Relaxed structures: I4/mcm W5Si3(100) on I4/mcm Mo5Si3(100)

1 cell of W5Si3(100) on 1 of Mo5Si3(100), with [001] along [001]; the film is strained by +0.4% and −0.7% in the plane and +0.2% along its normal. The learned potential PET-MAD placed the film on the substrate, for up to three pairs of terminations. DFT then relaxed up to 6 Å on each side of the interface, with the rest of the substrate held and the rest of the film rigid, and the same atoms of each slab alone.

The interface (30 Mo, 36 Si and 30 W atoms), relaxed in r2SCAN+rVV10:
96
Lattice="4.892 0 0 0 9.6335 0 0 0 43.2" pbc="T T F"
Mo 2.446 4.135 7.296
Mo 0 5.502 7.296
Si 0.005 3.092 7.93
Si 2.452 6.548 7.926
Mo 2.449 2.23 8.943
Mo 0.004 7.41 8.942
Si 1.222 0.003 9.4
Si 3.667 0.002 9.404
Mo 1.224 4.82 9.648
Mo 3.67 4.819 9.649
Mo 4.891 2.15 10.32
Mo 2.447 7.492 10.318
Si 2.447 3.187 11.268
Si 0.002 6.451 11.269
Mo 2.444 0.682 11.713
Mo 0.003 8.952 11.71
Mo 0 4.063 12.276
Mo 2.448 5.572 12.275
Si 0 1.611 12.804
Si 2.446 8.022 12.804
Mo 2.446 2.66 13.675
Mo 0 6.974 13.675
Mo 1.223 0 14.415
Mo 3.669 0 14.415
Si 1.223 4.817 14.415
Si 3.669 4.817 14.415
Mo 0 2.66 15.155
Mo 2.446 6.974 15.155
Si 2.446 1.615 16.016
Si 0 8.018 16.016
Mo 2.446 4.076 16.569
Mo 4.891 5.557 16.569
Mo 4.891 0.741 17.051
Mo 2.446 8.891 17.051
Si 4.891 3.214 17.62
Si 2.445 6.418 17.62
Mo 2.445 2.155 18.495
Mo 4.891 7.477 18.495
Si 1.222 -0.001 19.195
Si 3.668 -0.001 19.195
Mo 1.222 4.816 19.233
Mo 3.668 4.816 19.233
Mo 4.891 2.139 19.945
Mo 2.445 7.492 19.945
Si 2.445 3.204 20.826
Si 4.891 6.427 20.826
W 2.445 0.722 21.369
W 4.891 8.908 21.369
Mo 4.891 4.08 21.88
Mo 2.445 5.55 21.88
Si 4.891 1.619 22.4
Si 2.445 8.011 22.4
W 2.445 2.648 23.296
W 4.891 6.983 23.297
Si 1.222 4.815 23.998
Si 3.668 4.815 23.998
W 1.222 9.631 24.016
W 3.668 9.631 24.017
W 4.891 2.659 24.746
W 2.445 6.972 24.747
Si 2.444 1.616 25.627
Si 4.891 8.013 25.629
W 2.444 4.099 26.165
W 4.89 5.53 26.166
W 4.891 0.727 26.661
W 2.445 8.903 26.661
Si 4.891 3.193 27.211
Si 2.446 6.436 27.21
W 2.445 2.149 28.085
W 4.891 7.481 28.09
Si 1.222 0 28.815
Si 3.668 0 28.815
W 1.223 4.816 28.812
W 3.666 4.813 28.814
W 0.002 2.152 29.544
W 2.442 7.479 29.538
Si 2.446 3.192 30.428
Si 4.889 6.436 30.427
W 2.447 0.74 30.947
W 0 8.892 30.943
W 0.001 4.15 31.535
W 2.443 5.48 31.532
Si 0.005 1.644 31.944
Si 2.444 7.984 31.942
W 2.446 2.688 32.899
W 4.89 6.945 32.893
W 1.224 9.629 33.54
W 3.67 9.631 33.535
Si 1.221 4.817 33.899
Si 3.667 4.817 33.899
W 0 2.59 34.257
W 2.448 7.042 34.258
Si 2.452 1.801 35.287
Si 0.001 7.823 35.283
W 0.002 0.625 35.927
W 2.449 9.004 35.925

The strained slab of I4/mcm W5Si3(100) alone (18 Si and 30 W atoms), relaxed in r2SCAN+rVV10:
48
Lattice="4.892 0 0 0 9.6335 0 0 0 28" pbc="T T F"
W 2.441 0.694 6.915
W 4.887 8.93 6.914
Si 4.887 1.779 7.418
Si 2.441 7.845 7.419
W 2.441 2.614 8.567
W 4.887 7.011 8.568
Si 1.218 4.812 8.934
Si 3.664 4.812 8.935
W 1.218 9.629 9.23
W 3.664 9.629 9.231
W 4.887 2.655 9.907
W 2.441 6.97 9.908
Si 2.441 1.631 10.849
Si 4.887 7.993 10.851
W 2.441 4.146 11.299
W 4.888 5.479 11.301
W 4.887 0.745 11.854
W 2.441 8.879 11.854
Si 4.887 3.197 12.387
Si 2.443 6.427 12.386
W 2.441 2.147 13.271
W 4.887 7.479 13.276
W 1.219 4.814 13.998
W 3.663 4.811 14
Si 1.218 9.631 14.001
Si 3.665 9.631 14.001
W 4.891 2.149 14.73
W 2.438 7.477 14.724
Si 2.442 3.19 15.614
Si 4.886 6.434 15.613
W 2.443 0.737 16.133
W 4.888 8.889 16.129
W 4.89 4.147 16.721
W 2.439 5.478 16.718
Si 0.001 1.642 17.13
Si 2.441 7.982 17.128
W 2.443 2.686 18.085
W 4.887 6.943 18.079
W 1.22 9.627 18.726
W 3.667 9.629 18.721
Si 1.218 4.815 19.085
Si 3.664 4.814 19.085
W 4.888 2.588 19.443
W 2.445 7.04 19.443
Si 2.449 1.799 20.473
Si 4.889 7.82 20.47
W 4.891 0.622 21.113
W 2.445 9.002 21.111
